Relaxed structures: Ni(001) on Ta2O5(111) (B-type pentoxide structure)

The metal film is strained to fit the substrate, and the learned potential PET-MAD placed it. DFT then relaxed the substrate's upper half and the film's two nearest planes, with the rest of the film rigid.

The substrate's slab alone (30 O and 12 Ta atoms), relaxed in r2SCAN+rVV10:
42
Lattice="6.8346 0 0 -0.4528 7.3254 0 0 0 26.9505" pbc="T T F"
O 2.643 1.044 5.5
O 0.061 6.979 5.936
O 2.413 4.797 5.952
O 0.587 2.85 6.247
Ta 2.49 2.67 6.421
O 4.475 2.781 6.409
Ta 2.071 6.576 6.381
O 3.934 6.971 7.013
O 5.806 4.953 7.202
Ta 5.79 6.835 7.433
Ta 5.96 3.128 7.468
O 1.188 6.394 7.989
O 2.382 2.05 8.139
O 6.637 1.28 8.318
O 0.588 3.772 9.036
O 4.845 3.111 9.109
O 5.779 6.126 9.491
Ta 1.219 1.891 9.84
O 2.915 5.445 9.83
Ta 1.007 5.528 9.813
O 1.555 0.135 10.263
O 4.431 0.711 10.404
O 2.631 2.698 10.835
Ta 4.566 2.664 10.826
Ta 4.35 6.279 10.811
O 6.557 2.119 11.063
O 0.639 5.053 11.564
O 4.917 4.396 11.654
O 5.676 6.859 12.309
O 3.089 6.129 12.484
O 4.499 1.791 12.825
O 1.656 1.274 13.113
Ta 6.527 1.283 13.231
Ta 6.377 5.019 13.224
O 6.571 3.219 13.563
Ta 3.125 1.747 14.073
Ta 2.981 5.634 14.207
O 0.998 5.58 14.256
O 4.853 5.329 14.395
O 2.882 3.54 14.56
O 6.248 0.814 14.876
O 3.377 0.106 15.025

The substrate's slab alone (30 O and 12 Ta atoms), relaxed in r2SCAN+rVV10:
42
Lattice="6.8346 0 0 -0.4528 7.3254 0 0 0 26.9505" pbc="T T F"
O 2.643 1.044 5.5
O 0.061 6.979 5.936
O 2.413 4.797 5.952
O 0.587 2.85 6.247
Ta 2.49 2.67 6.421
O 4.475 2.781 6.409
Ta 2.071 6.576 6.381
O 3.934 6.971 7.013
O 5.806 4.953 7.202
Ta 5.79 6.835 7.433
Ta 5.96 3.128 7.468
O 1.188 6.394 7.989
O 2.382 2.05 8.139
O 6.637 1.28 8.318
O 0.588 3.772 9.036
O 4.845 3.111 9.109
O 5.779 6.126 9.491
Ta 1.219 1.891 9.84
O 2.915 5.445 9.83
Ta 1.007 5.528 9.813
O 1.555 0.135 10.263
O 4.431 0.711 10.404
O 2.602 2.733 10.811
Ta 4.529 2.683 10.839
Ta 4.335 6.288 10.827
O 6.577 2.06 11.168
O 4.949 4.407 11.632
O 0.685 5.067 11.561
O 5.734 6.898 12.345
O 3.158 6.123 12.532
O 4.341 1.796 12.663
Ta 6.573 1.354 13.222
Ta 6.421 5.06 13.211
O 6.568 3.235 13.466
O 1.595 1.213 13.639
Ta 3.052 5.515 14.248
Ta 3.457 1.607 14.268
O 1.064 5.409 14.27
O 4.954 5.336 14.426
O 5.471 1.205 14.716
O 3.12 3.386 14.707
O 2.893 7.147 15.161

The strained film alone (32 Ni atoms), relaxed in r2SCAN+rVV10:
32
Lattice="6.8346 0 0 -0.4528 7.3254 0 0 0 26.9505" pbc="T T F"
Ni 2.335 1.683 17.426
Ni 5.752 1.683 17.426
Ni 0.513 3.514 17.426
Ni 3.93 3.514 17.426
Ni 2.108 5.346 17.426
Ni 5.526 5.346 17.426
Ni 0.287 7.177 17.426
Ni 3.704 7.177 17.426
Ni 0.626 1.683 19.056
Ni 4.043 1.683 19.056
Ni 2.222 3.514 19.056
Ni 5.639 3.514 19.056
Ni 0.4 5.345 19.056
Ni 3.817 5.345 19.056
Ni 1.995 7.177 19.056
Ni 5.412 7.177 19.056
Ni 2.334 1.681 20.785
Ni 5.751 1.681 20.785
Ni 0.512 3.512 20.785
Ni 3.929 3.512 20.785
Ni 2.107 5.344 20.785
Ni 5.524 5.344 20.785
Ni 0.285 7.175 20.785
Ni 3.703 7.175 20.785
Ni 0.625 1.681 22.518
Ni 4.042 1.681 22.518
Ni 2.22 3.512 22.518
Ni 5.638 3.512 22.518
Ni 0.399 5.344 22.518
Ni 3.816 5.344 22.518
Ni 1.994 7.175 22.518
Ni 5.411 7.175 22.518
